Relaxed point defects in LiCrSiO4 (Pnma)

Each is one defect in a periodic cell, named by the atoms that it adds and removes. Nearby atoms may have rearranged, and its site needn't be the most stable one. Unless it was free, the lattice is the bulk crystal's, which may come from another functional.

One O vacancy (Cr16Li16O63Si16), relaxed in r2SCAN+U:
111
Lattice="0 -5.6834 -9.4136 0 0 -18.8271 10.0332 5.6834 0" pbc="T T T"
Cr 2.384 -4.263 -26.014
Li 5.068 -2.747 -25.798
O 0.607 -4.263 -25.018
O 6.035 -1.396 -24.823
O 8.331 0.18 -24.829
O 3.342 -3.01 -24.659
Cr 2.7 -1.422 -23.559
Li 0.022 -2.855 -23.544
Si 5.942 -1.404 -23.222
O 4.436 -1.419 -22.634
O 6.742 -0.166 -22.46
O 9.037 1.421 -22.483
O 1.72 -2.672 -22.251
Si 0.924 -1.426 -21.479
Cr 2.327 -4.263 -21.21
Li 5.016 -2.841 -21.188
Li 4.971 0.02 -21.097
Si 9.108 1.421 -20.881
O 0.58 -4.263 -20.289
O 6.018 -1.408 -20.124
O 8.305 0.179 -20.114
O 8.305 2.662 -20.114
O 3.308 -3.017 -19.893
O 0.998 -1.437 -19.878
O 3.268 0.18 -19.859
O 5.512 1.421 -19.547
Cr 2.684 -1.424 -18.854
Si 3.978 1.421 -18.916
Li 0.001 -5.678 -18.825
Li 0.001 -2.847 -18.825
Cr 7.324 1.421 -18.782
Si 5.934 -1.403 -18.525
O 4.432 -1.371 -17.917
O 9.035 1.421 -17.779
O 6.744 -0.179 -17.736
O 6.744 3.02 -17.736
O 1.72 -0.189 -17.555
O 1.72 -2.674 -17.527
O 9.458 4.263 -17.367
Si 0.927 -1.424 -16.767
Cr 2.333 -4.263 -16.484
Li 5.068 -0.094 -16.385
Cr 7.721 4.271 -16.448
Si 9.121 1.421 -16.179
O 0.588 -4.263 -15.574
O 6.035 -1.446 -15.409
O 8.324 0.175 -15.413
O 8.324 2.666 -15.413
O 3.308 -3.021 -15.168
O 1.013 -1.42 -15.169
O 3.342 0.168 -15.246
O 5.611 1.421 -15.057
Si 4.103 1.421 -14.456
Li 0.007 -2.841 -14.117
Cr 2.7 -1.419 -14.146
Li 0.022 0.013 -14.13
Cr 7.347 1.421 -14.106
Si 5.942 -1.438 -13.808
O 4.436 -1.423 -13.221
O 6.733 -0.179 -13.062
O 9.029 1.421 -13.074
O 6.733 3.021 -13.062
O 4.006 1.421 -12.856
O 1.729 -2.657 -12.823
O 1.72 -0.17 -12.837
O 9.454 4.264 -12.661
Si 0.924 -1.415 -12.065
Cr 2.336 -4.263 -11.756
Li 5.016 -0.001 -11.774
Li 4.971 -2.862 -11.683
Cr 7.71 4.267 -11.743
Si 9.111 1.421 -11.473
O 0.577 -4.263 -10.87
O 6.018 -1.434 -10.711
O 8.312 0.176 -10.708
O 8.312 2.665 -10.708
O 0.998 -1.404 -10.465
O 3.308 0.176 -10.48
O 3.268 -3.021 -10.446
O 5.599 1.421 -10.32
Si 4.101 1.421 -9.713
Cr 2.684 -1.418 -9.441
Cr 7.337 1.421 -9.397
Li 10.029 2.847 -9.42
Si 5.934 -1.439 -9.111
O 4.432 -1.471 -8.503
O 6.722 -0.179 -8.355
O 9.025 1.421 -8.372
O 6.722 3.021 -8.355
O 1.72 -2.652 -8.141
O 1.72 -0.168 -8.113
O 4.023 1.421 -8.112
O 9.458 4.262 -7.954
Si 0.927 -1.418 -7.354
Li 5.039 0.023 -7.051
Li 5.039 2.819 -7.051
Cr 7.721 4.254 -7.035
Si 9.136 1.421 -6.772
O 8.331 2.662 -6.001
O 1.013 -1.421 -5.755
O 3.308 0.179 -5.755
O 5.602 1.421 -5.59
Si 4.103 1.421 -4.979
Li 0.007 -0.001 -4.703
Cr 7.356 1.421 -4.687
O 6.742 3.007 -3.633
O 1.729 -0.185 -3.409
O 4.025 1.421 -3.378
O 9.454 4.261 -3.247
Cr 7.71 4.258 -2.329
Li 10.029 5.678 -0.006
